Relaxed point defects in Ag2ZnSnTe3S (Cm)

Each is one defect in a periodic cell, named by the atoms that it adds and removes. Nearby atoms may have rearranged, and its site needn't be the most stable one. Unless it was free, the lattice is the bulk crystal's, which may come from another functional.

Ag in place of one Sn atom (Ag13S6Sn5Te18Zn6, charge -2, atomic moments summing to 0.7 μB), relaxed in HSE06:
48
Lattice="4.1788 8.6556 -6.3811 4.2392 8.6556 6.3756 8.418 -8.6556 -0.0055" pbc="T T T"
S 12.578 -0.012 -4.782
S 8.435 4.346 -4.733
Zn 6.199 8.656 -3.557
Sn 10.57 -0.006 -3.371
Sn 6.415 4.332 -3.337
Zn 10.378 4.464 -3.348
Te 10.557 -2.269 -1.81
Te 6.311 -2.105 -1.754
Te 2.072 2.262 -1.783
Te 10.556 2.271 -1.837
Te 6.322 6.604 -1.797
Te 14.695 6.586 -1.794
Te 6.338 10.721 -1.793
Te 10.471 10.817 -1.792
Te 6.319 2.096 -1.74
Te 10.473 6.465 -1.748
Ag 8.378 -6.718 -0.009
Ag 4.176 -2.332 0.049
Ag 8.476 -1.944 -0.016
Ag 8.521 1.932 0.001
Ag 4.174 2.328 0.029
Ag 12.638 2.376 -0.02
Ag 4.26 6.25 0.011
Ag 12.545 6.219 -0.035
Ag 8.437 6.704 0.033
Ag 8.458 10.589 0.023
Ag 12.505 11.122 -0.026
Ag 8.426 15.375 -0.037
Te 8.38 -4.331 1.408
Te 4.152 0.001 1.432
Te 8.347 4.31 1.425
Te 4.23 8.651 1.411
Te 12.577 8.658 1.359
Te 8.397 12.995 1.409
S 8.576 -0.012 1.499
S 4.233 4.316 1.622
S 12.645 4.311 1.622
S 8.455 8.657 1.656
Ag 6.514 -0.028 2.91
Zn 10.368 -0.011 2.852
Zn 14.607 4.314 2.928
Zn 6.16 4.201 3.031
Sn 2.216 4.331 3.028
Sn 10.612 4.313 3.029
Zn 10.425 8.653 2.977
Sn 6.439 8.643 3.062
Te 10.475 2.057 4.595
Te 6.342 6.369 4.576

Ag in place of one Sn atom (Ag13S6Sn5Te18Zn6, charge -3), relaxed in HSE06:
48
Lattice="4.1788 8.6556 -6.3811 4.2392 8.6556 6.3756 8.418 -8.6556 -0.0055" pbc="T T T"
S 12.573 -0.014 -4.771
S 8.434 4.343 -4.737
Zn 6.2 8.663 -3.55
Sn 10.564 -0.007 -3.35
Sn 6.406 4.335 -3.349
Zn 10.358 4.474 -3.329
Te 10.543 -2.28 -1.803
Te 6.305 -2.101 -1.766
Te 6.312 2.097 -1.757
Te 2.079 2.269 -1.788
Te 10.517 2.272 -1.838
Te 6.298 6.598 -1.801
Te 14.725 6.588 -1.81
Te 6.291 10.72 -1.787
Te 10.506 10.823 -1.773
Te 10.51 6.453 -1.745
Ag 8.396 -6.722 0.003
Ag 8.473 -1.952 -0.008
Ag 8.5 1.951 0.023
Ag 4.174 2.328 0.029
Ag 12.607 2.386 -0.021
Ag 12.588 6.222 -0.039
Ag 4.241 6.254 0.022
Ag 8.446 6.705 -0.001
Ag 8.463 10.579 -0.016
Ag 12.547 11.117 -0.03
Ag 8.435 15.37 -0.022
Ag 4.174 -2.327 0.054
Te 8.373 -4.334 1.416
Te 4.151 0.009 1.434
Te 8.326 4.331 1.44
Te 4.245 8.661 1.411
Te 12.593 8.658 1.354
Te 8.378 12.98 1.403
S 8.58 -0.012 1.494
S 4.228 4.317 1.625
S 12.64 4.314 1.623
S 8.463 8.66 1.631
Zn 10.371 -0.007 2.844
Ag 6.522 -0.032 2.927
Zn 14.601 4.316 2.926
Sn 2.21 4.318 3.034
Sn 10.598 4.31 3.022
Zn 10.428 8.652 2.957
Zn 6.137 4.171 3.06
Sn 6.461 8.647 3.059
Te 10.522 2.056 4.585
Te 6.342 6.368 4.571

Ag in place of one Sn atom (Ag13S6Sn5Te18Zn6, charge +1), loosely relaxed in HSE06:
48
Lattice="4.1788 8.6556 -6.3811 4.2392 8.6556 6.3756 8.418 -8.6556 -0.0055" pbc="T T T"
S 12.62 0.038 -4.817
S 8.407 4.507 -4.645
Zn 6.131 8.833 -3.457
Sn 10.621 -0.014 -3.393
Sn 6.34 4.378 -3.313
Zn 10.428 4.419 -3.34
Te 9.967 10.358 -2.468
Te 10.574 -2.29 -1.844
Te 10.52 2.242 -1.832
Te 14.633 6.622 -1.76
Te 6.292 6.687 -1.804
Te 6.34 -2.016 -1.747
Te 2.055 2.17 -1.707
Te 6.292 2.158 -1.69
Te 10.444 6.414 -1.698
Te 6.193 10.871 -1.725
Ag 4.172 -2.801 -0.31
Ag 8.218 -6.701 -0.106
Ag 8.481 10.521 -0.144
Ag 8.479 -1.968 -0.044
Ag 8.442 2.055 0.011
Ag 12.515 6.172 0.016
Ag 4.224 6.364 -0.025
Ag 8.38 6.768 0.039
Ag 4.122 2.31 0.09
Ag 12.505 2.466 0.055
Ag 8.343 15.323 0.08
Ag 12.924 11.14 0.373
S 8.944 0.022 1.292
Te 8.319 -4.33 1.364
Te 8.291 4.381 1.437
Te 12.582 8.633 1.397
Te 4.319 8.709 1.411
Te 8.401 12.879 1.36
S 4.106 4.41 1.543
S 12.625 4.325 1.719
S 8.503 8.696 1.659
Te 4.411 0.294 1.918
Zn 10.552 -0.004 2.888
Zn 6.022 4.201 2.9
Sn 10.548 -4.243 2.98
Ag 7.35 -0.486 2.981
Zn 14.638 4.208 2.964
Sn 10.556 4.379 3.042
Zn 10.441 8.759 2.993
Sn 6.495 8.605 3.058
Te 10.292 2.105 4.56
Te 6.192 6.306 4.588

One Sn vacancy (Ag12S6Sn5Te18Zn6), relaxed in r2SCAN+rVV10:
47
Lattice="4.1788 8.6556 -6.3811 4.2392 8.6556 6.3756 8.418 -8.6556 -0.0055" pbc="T T T"
S 8.373 4.212 -4.876
S 12.619 0.06 -4.784
Zn 10.331 4.472 -3.559
Zn 6.148 8.731 -3.466
Sn 6.409 4.285 -3.367
Sn 10.598 0.151 -3.344
Te 10.429 9.247 -2.458
Te 10.725 -2.209 -1.881
Te 10.573 2.488 -1.785
Te 6.363 6.596 -1.815
Te 6.337 -2.039 -1.679
Te 6.31 2.083 -1.673
Te 2.017 2.402 -1.684
Te 14.667 6.657 -1.719
Te 6.481 10.757 -1.686
Te 10.392 6.578 -1.65
Ag 9.046 10.508 -0.417
Ag 11.947 10.818 -0.28
Ag 8.644 -1.866 -0.123
Ag 8.558 1.716 -0.064
Ag 8.217 -6.656 -0.034
Ag 12.719 2.416 -0.031
Ag 12.568 6.26 0.048
Ag 4.188 2.333 0.092
Ag 4.366 6.3 0.075
Ag 4.264 -2.304 0.178
Ag 8.33 6.642 0.229
Ag 8.303 15.303 0.152
Te 8.459 12.768 1.266
Te 8.395 -4.248 1.372
Te 12.616 0.06 1.443
Te 12.51 8.688 1.445
S 8.564 -0.09 1.545
Te 8.286 4.178 1.457
Te 4.251 0.062 1.642
S 12.616 4.328 1.644
S 8.469 8.745 1.609
S 4.232 4.351 1.678
Zn 6.168 4.977 2.748
Zn 10.342 0.036 2.867
Zn 14.623 4.353 2.88
Zn 10.34 8.678 3.029
Sn 2.168 4.38 3.105
Sn 10.574 4.357 3.101
Sn 6.457 8.828 3.052
Te 10.23 2.077 4.673
Te 6.328 6.594 4.767

One Sn vacancy (Ag12S6Sn5Te18Zn6, charge +2), relaxed in r2SCAN+rVV10:
47
Lattice="4.1788 8.6556 -6.3811 4.2392 8.6556 6.3756 8.418 -8.6556 -0.0055" pbc="T T T"
S 12.435 0.007 -4.776
S 8.463 4.39 -4.687
Sn 6.381 4.279 -3.351
Zn 10.418 4.346 -3.386
Sn 10.406 0.022 -3.328
Zn 5.537 8.652 -3.1
Te 10.559 -2.284 -1.799
Te 1.947 2.23 -1.777
Te 10.456 6.532 -1.816
Te 6.345 6.576 -1.788
Te 14.663 6.589 -1.752
Te 6.393 10.713 -1.792
Te 10.527 10.84 -1.846
Te 6.337 -2.046 -1.739
Te 6.331 2.05 -1.694
Te 10.58 2.29 -1.732
Ag 4.197 -3.033 -0.392
Ag 4.132 2.991 -0.42
Ag 8.5 -1.906 -0.024
Ag 8.502 1.929 0.013
Ag 12.738 2.369 0.031
Ag 4.265 6.129 0.023
Ag 12.549 6.299 -0.005
Ag 8.49 10.556 0.022
Ag 12.598 11.183 0.009
Ag 8.307 -6.695 0.062
Ag 8.417 6.741 0.053
Ag 8.321 15.361 0.066
Te 4.24 8.592 1.346
Te 12.469 8.726 1.346
Te 8.344 -4.289 1.379
Te 8.4 4.346 1.375
Te 8.38 12.944 1.373
S 8.724 0.005 1.542
S 12.663 4.352 1.547
S 8.491 8.661 1.633
S 4.249 4.233 1.659
Te 6.551 0.018 2.786
Zn 14.569 4.287 2.915
Zn 6.222 4.357 2.928
Zn 10.579 -0.011 2.978
Sn 2.174 4.346 3.018
Sn 10.67 4.346 3.019
Sn 6.454 8.621 3.025
Zn 10.382 8.667 2.986
Te 10.49 2.082 4.595
Te 6.229 6.376 4.649

One Sn vacancy (Ag12S6Sn5Te18Zn6, charge +1, atomic moments summing to 0.6 μB), relaxed in r2SCAN+rVV10:
47
Lattice="4.1788 8.6556 -6.3811 4.2392 8.6556 6.3756 8.418 -8.6556 -0.0055" pbc="T T T"
S 12.429 0.005 -4.786
S 8.461 4.391 -4.691
Sn 6.374 4.284 -3.366
Zn 10.408 4.353 -3.38
Sn 10.399 0.013 -3.331
Zn 5.525 8.652 -3.11
Te 10.578 -2.295 -1.824
Te 6.343 -2.058 -1.752
Te 1.95 2.245 -1.76
Te 10.572 2.284 -1.762
Te 6.354 6.584 -1.805
Te 14.647 6.609 -1.782
Te 6.386 10.711 -1.812
Te 6.333 2.055 -1.706
Te 10.435 6.406 -1.745
Te 10.47 10.963 -1.742
Ag 4.198 -3.032 -0.402
Ag 4.144 3.005 -0.411
Ag 8.516 -1.96 -0.063
Ag 8.5 1.997 0.006
Ag 12.72 2.37 0.006
Ag 4.278 6.127 0.009
Ag 12.546 6.268 0.001
Ag 12.598 11.198 -0.008
Ag 8.287 -6.693 0.054
Ag 8.401 6.744 0.073
Ag 8.439 10.544 0.054
Ag 8.289 15.356 0.055
Te 4.289 8.595 1.331
Te 12.48 8.721 1.318
Te 8.335 -4.297 1.377
S 8.811 -0.005 1.405
Te 8.344 4.353 1.419
Te 8.353 12.952 1.38
S 12.655 4.327 1.562
S 8.5 8.657 1.649
S 4.244 4.253 1.667
Zn 10.577 -0.019 2.89
Zn 14.563 4.283 2.915
Te 6.767 0.024 2.963
Sn 10.644 4.323 3.017
Sn 2.161 4.354 3.015
Zn 6.187 4.356 2.991
Sn 6.47 8.641 3.04
Zn 10.407 8.665 2.977
Te 10.485 2.041 4.571
Te 6.222 6.417 4.665

One Sn vacancy (Ag12S6Sn5Te18Zn6, charge +2), loosely relaxed in HSE06:
47
Lattice="4.1788 8.6556 -6.3811 4.2392 8.6556 6.3756 8.418 -8.6556 -0.0055" pbc="T T T"
S 12.404 0.005 -4.784
S 8.423 4.386 -4.694
Zn 10.41 4.33 -3.412
Sn 10.403 0.023 -3.33
Sn 6.364 4.296 -3.347
Zn 5.518 8.648 -3.111
Te 10.498 6.56 -1.863
Te 10.571 10.815 -1.89
Te 10.564 -2.256 -1.808
Te 1.956 2.223 -1.797
Te 6.348 6.568 -1.794
Te 14.68 6.552 -1.76
Te 6.401 10.716 -1.812
Te 6.347 -2.073 -1.749
Te 6.34 2.08 -1.714
Te 10.571 2.27 -1.75
Ag 4.191 -2.94 -0.355
Ag 4.131 2.891 -0.371
Ag 8.508 -1.909 -0.02
Ag 8.499 1.945 0.025
Ag 12.746 2.351 0.013
Ag 4.276 6.157 0.021
Ag 12.566 6.316 0.01
Ag 8.434 6.75 0.037
Ag 8.516 10.547 -0.001
Ag 12.626 11.148 0.03
Ag 8.325 -6.677 0.058
Ag 8.331 15.33 0.069
Te 8.368 -4.283 1.391
Te 8.425 4.36 1.374
Te 4.236 8.599 1.37
Te 12.465 8.716 1.383
Te 8.399 12.921 1.381
S 8.642 0.008 1.622
S 12.643 4.344 1.553
S 8.458 8.66 1.648
S 4.223 4.245 1.652
Te 6.525 0.02 2.783
Zn 14.573 4.306 2.915
Zn 6.225 4.365 2.901
Zn 10.588 -0.007 3.017
Sn 2.172 4.333 3.018
Sn 10.665 4.346 3.009
Sn 6.438 8.623 3.03
Zn 10.359 8.662 3.005
Te 10.505 2.114 4.596
Te 6.227 6.383 4.622

One Sn vacancy (Ag12S6Sn5Te18Zn6, charge +1, atomic moments summing to 0.6 μB), relaxed in HSE06:
47
Lattice="4.1788 8.6556 -6.3811 4.2392 8.6556 6.3756 8.418 -8.6556 -0.0055" pbc="T T T"
S 12.397 0 -4.797
S 8.429 4.378 -4.697
Sn 6.361 4.298 -3.373
Zn 10.397 4.349 -3.384
Sn 10.399 0.012 -3.337
Zn 5.514 8.649 -3.128
Te 10.584 -2.267 -1.827
Te 6.357 -2.089 -1.761
Te 1.965 2.233 -1.773
Te 10.571 2.262 -1.777
Te 10.454 6.427 -1.765
Te 6.36 6.575 -1.821
Te 14.655 6.579 -1.804
Te 6.388 10.717 -1.832
Te 10.481 10.944 -1.755
Te 6.349 2.091 -1.729
Ag 4.197 -2.93 -0.35
Ag 4.152 2.904 -0.36
Ag 8.525 -1.972 -0.055
Ag 8.293 -6.685 0.035
Ag 8.508 2.02 0.015
Ag 12.731 2.363 -0.011
Ag 4.295 6.161 0.003
Ag 12.549 6.276 0.002
Ag 12.597 11.17 -0.008
Ag 8.292 15.333 0.042
Ag 8.412 6.745 0.065
Ag 8.441 10.541 0.052
Te 4.305 8.608 1.345
Te 8.35 -4.307 1.388
S 8.77 -0.001 1.442
Te 8.362 4.368 1.43
Te 12.486 8.71 1.35
Te 8.364 12.943 1.389
S 12.64 4.323 1.575
S 4.219 4.273 1.657
S 8.472 8.654 1.674
Zn 10.588 -0.017 2.894
Zn 14.566 4.299 2.929
Te 6.764 0.027 2.971
Sn 2.157 4.342 3.008
Sn 10.641 4.321 3.009
Zn 6.18 4.352 2.989
Sn 6.454 8.641 3.049
Zn 10.399 8.658 2.994
Te 10.488 2.064 4.56
Te 6.225 6.423 4.651

One Sn vacancy (Ag12S6Sn5Te18Zn6), relaxed in HSE06:
47
Lattice="4.1788 8.6556 -6.3811 4.2392 8.6556 6.3756 8.418 -8.6556 -0.0055" pbc="T T T"
S 12.571 0.026 -4.832
S 8.37 4.523 -4.724
Zn 10.39 4.504 -3.489
Sn 10.559 0.076 -3.411
Zn 5.984 8.776 -3.359
Sn 6.333 4.366 -3.334
Te 10.17 8.988 -2.618
Te 10.692 -2.265 -1.997
Te 10.585 2.372 -1.877
Te 6.249 6.627 -1.77
Te 6.448 -2.004 -1.688
Te 6.37 2.146 -1.701
Te 2.075 2.384 -1.743
Te 14.717 6.675 -1.724
Te 6.348 10.84 -1.676
Te 10.252 6.434 -1.624
Ag 8.812 10.229 -0.478
Ag 8.291 -6.673 -0.078
Ag 8.821 -1.933 -0.068
Ag 8.635 1.653 -0.099
Ag 12.526 6.32 -0.086
Ag 4.237 2.412 0.047
Ag 12.621 2.424 0.039
Ag 4.363 -2.111 0.098
Ag 4.211 6.301 0.087
Ag 8.364 15.214 0.138
Ag 8.187 6.547 0.293
Ag 12.834 11.134 0.292
Te 8.49 12.689 1.219
Te 8.405 -4.285 1.37
Te 12.492 8.684 1.41
S 8.548 -0.12 1.522
Te 12.633 0.058 1.453
Te 8.284 4.098 1.493
S 12.545 4.405 1.614
S 8.457 8.679 1.635
Te 4.124 0.156 1.712
S 4.204 4.373 1.718
Zn 10.326 -0.001 2.835
Zn 14.627 4.308 2.751
Zn 6.181 4.961 2.751
Zn 10.349 8.711 3.047
Sn 10.56 -4.231 3.106
Sn 10.556 4.42 3.098
Sn 6.451 8.803 3.051
Te 10.345 2.104 4.579
Te 6.382 6.61 4.731

One Sn vacancy (Ag12S6Sn5Te18Zn6, charge -1, atomic moments summing to 0.7 μB), relaxed in HSE06:
47
Lattice="4.1788 8.6556 -6.3811 4.2392 8.6556 6.3756 8.418 -8.6556 -0.0055" pbc="T T T"
S 4.272 8.676 -4.753
S 8.408 4.509 -4.656
Sn 10.647 -0.002 -3.364
Zn 6.253 8.846 -3.404
Sn 6.356 4.367 -3.286
Zn 10.446 4.462 -3.328
Te 10.607 6.685 -2.043
Te 10.586 -2.304 -1.857
Te 2.092 2.155 -1.76
Te 10.448 2.265 -1.83
Te 6.448 6.657 -1.753
Te 6.368 -2.013 -1.72
Te 6.326 2.146 -1.676
Te 14.558 6.59 -1.722
Te 6.226 10.869 -1.661
Ag 4.15 -2.783 -0.326
Ag 8.673 10.596 -0.305
Ag 8.283 -6.746 -0.104
Ag 4.27 6.389 -0.051
Ag 8.721 6.69 -0.052
Ag 8.583 -1.905 0.026
Ag 12.468 2.439 0.04
Ag 12.344 6.139 -0.032
Ag 8.515 1.862 0.133
Ag 4.144 2.286 0.114
Ag 8.354 15.338 0.061
Ag 12.91 11.131 0.361
Te 8.349 -4.361 1.345
Te 12.59 0.046 1.448
Te 8.33 4.357 1.4
Te 12.59 8.621 1.419
Te 8.429 12.874 1.351
S 8.446 -0.065 1.596
S 4.096 4.419 1.551
S 8.51 8.705 1.569
S 12.591 4.321 1.712
Te 4.535 0.311 1.988
Zn 10.267 -0.056 2.846
Zn 6.026 4.13 2.895
Zn 14.637 4.225 2.93
Sn 10.545 -4.287 3.009
Sn 6.476 8.601 2.962
Zn 10.385 8.747 3
Sn 10.528 4.382 3.068
Te 6.092 1.684 3.849
Te 6.183 6.317 4.525
Te 10.322 2.091 4.582

One Sn vacancy (Ag12S6Sn5Te18Zn6, charge -2, atomic moments summing to 1.3 μB), relaxed in HSE06:
47
Lattice="4.1788 8.6556 -6.3811 4.2392 8.6556 6.3756 8.418 -8.6556 -0.0055" pbc="T T T"
S 4.203 8.634 -4.757
S 8.307 4.304 -4.75
Zn 6.211 8.626 -3.467
Sn 10.58 0.017 -3.385
Zn 10.319 4.461 -3.424
Sn 6.348 4.31 -3.266
Te 10.573 6.802 -2.319
Te 10.538 2.316 -1.858
Te 10.541 -2.265 -1.833
Te 2.108 2.217 -1.764
Te 6.322 -2.088 -1.68
Te 6.313 2.061 -1.67
Te 14.505 6.543 -1.735
Te 6.396 6.556 -1.681
Te 6.441 10.728 -1.694
Ag 8.879 6.616 -0.2
Ag 8.339 -6.754 -0.076
Ag 12.171 6.249 -0.068
Ag 8.892 10.682 -0.145
Ag 12.13 11.127 -0.083
Ag 8.325 15.342 -0.062
Ag 12.666 2.364 -0.034
Ag 4.235 6.293 0.023
Ag 4.156 -2.255 0.123
Ag 8.546 -1.891 0.07
Ag 8.577 1.922 0.064
Ag 4.188 2.208 0.183
Te 8.396 -4.376 1.371
Te 8.37 4.403 1.393
Te 12.542 8.674 1.38
Te 8.383 12.955 1.41
Te 12.604 0.013 1.474
S 8.505 0.016 1.574
S 4.182 4.337 1.65
S 12.558 4.32 1.641
S 8.525 8.654 1.559
Te 4.355 -0.05 1.78
Zn 10.284 -0.014 2.892
Zn 14.566 4.297 2.926
Zn 6.154 4.245 3.033
Sn 6.506 8.643 2.976
Zn 10.393 8.64 3.015
Sn 2.167 4.294 3.06
Sn 10.549 4.335 3.08
Te 6.412 1.878 4.092
Te 6.323 6.416 4.604
Te 10.312 2.085 4.673

One Sn vacancy (Ag12S6Sn5Te18Zn6, charge -4), relaxed in HSE06:
47
Lattice="4.1788 8.6556 -6.3811 4.2392 8.6556 6.3756 8.418 -8.6556 -0.0055" pbc="T T T"
S 12.572 -0.027 -4.778
S 8.406 4.332 -4.759
Zn 6.211 8.658 -3.575
Sn 10.544 0.006 -3.369
Sn 6.399 4.322 -3.346
Zn 10.333 4.553 -3.311
Te 10.507 6.693 -1.973
Te 10.535 10.576 -1.992
Te 10.489 2.296 -1.855
Te 10.503 -2.276 -1.809
Te 2.113 2.248 -1.792
Te 6.296 6.577 -1.788
Te 14.703 6.585 -1.786
Te 6.289 10.725 -1.769
Te 6.305 -2.079 -1.745
Te 6.299 2.094 -1.73
Ag 12.421 6.217 -0.122
Ag 8.58 6.684 -0.074
Ag 8.594 10.576 -0.12
Ag 12.405 11.149 -0.119
Ag 8.415 -6.709 0.008
Ag 12.578 2.385 -0.025
Ag 4.218 6.237 0.011
Ag 8.441 15.339 -0.038
Ag 4.158 -2.216 0.124
Ag 8.479 -1.855 0.057
Ag 8.526 1.875 0.062
Ag 4.161 2.207 0.125
Te 12.575 8.672 1.327
Te 8.377 -4.319 1.415
Te 8.341 4.343 1.418
Te 4.224 8.653 1.426
Te 8.377 12.941 1.387
S 8.456 0.006 1.63
S 4.217 4.311 1.639
S 12.625 4.34 1.603
S 8.469 8.658 1.602
Te 4.295 0 1.674
Zn 10.317 0.002 2.84
Zn 14.595 4.31 2.914
Sn 2.2 4.321 3.048
Sn 10.591 4.337 3.025
Sn 6.472 8.619 3.044
Zn 10.42 8.663 2.955
Zn 6.145 4.085 3.089
Te 10.523 2.089 4.601
Te 6.37 6.341 4.564

One Sn vacancy (Ag12S6Sn5Te18Zn6, charge -3, atomic moments summing to 0.7 μB), relaxed in HSE06:
47
Lattice="4.1788 8.6556 -6.3811 4.2392 8.6556 6.3756 8.418 -8.6556 -0.0055" pbc="T T T"
S 12.591 -0.009 -4.772
S 8.337 4.301 -4.772
Zn 6.19 8.716 -3.503
Sn 10.548 -0.01 -3.388
Sn 6.381 4.349 -3.298
Zn 10.331 4.464 -3.337
Te 10.542 6.64 -2.047
Te 10.539 -2.3 -1.847
Te 2.054 2.219 -1.779
Te 10.5 2.261 -1.846
Te 6.336 6.616 -1.76
Te 6.324 -2.065 -1.689
Te 6.318 2.107 -1.692
Te 14.668 6.585 -1.73
Te 6.412 10.777 -1.691
Ag 8.908 10.706 -0.21
Ag 8.294 -6.73 -0.068
Ag 12.627 2.378 -0.055
Ag 12.339 6.109 -0.103
Ag 8.676 6.736 -0.079
Ag 12.061 11.083 -0.087
Ag 4.235 6.302 0.009
Ag 8.435 15.338 -0.026
Ag 8.554 -1.927 0.07
Ag 8.535 1.91 0.109
Ag 4.133 2.284 0.082
Ag 4.2 -2.174 0.209
Te 12.548 8.613 1.335
Te 8.395 -4.372 1.416
Te 8.354 4.397 1.395
Te 8.394 12.935 1.399
Te 12.619 0.023 1.466
S 8.51 -0.023 1.591
S 4.208 4.372 1.645
S 8.514 8.715 1.593
Te 4.302 0.118 1.716
S 12.57 4.292 1.654
Zn 10.297 -0.019 2.906
Zn 14.572 4.273 2.912
Zn 6.167 4.16 3.042
Sn 6.497 8.619 3.002
Zn 10.426 8.662 3
Sn 2.201 4.351 3.062
Sn 10.542 4.35 3.074
Te 6.371 1.771 4.035
Te 6.404 6.368 4.608
Te 10.292 2.105 4.669
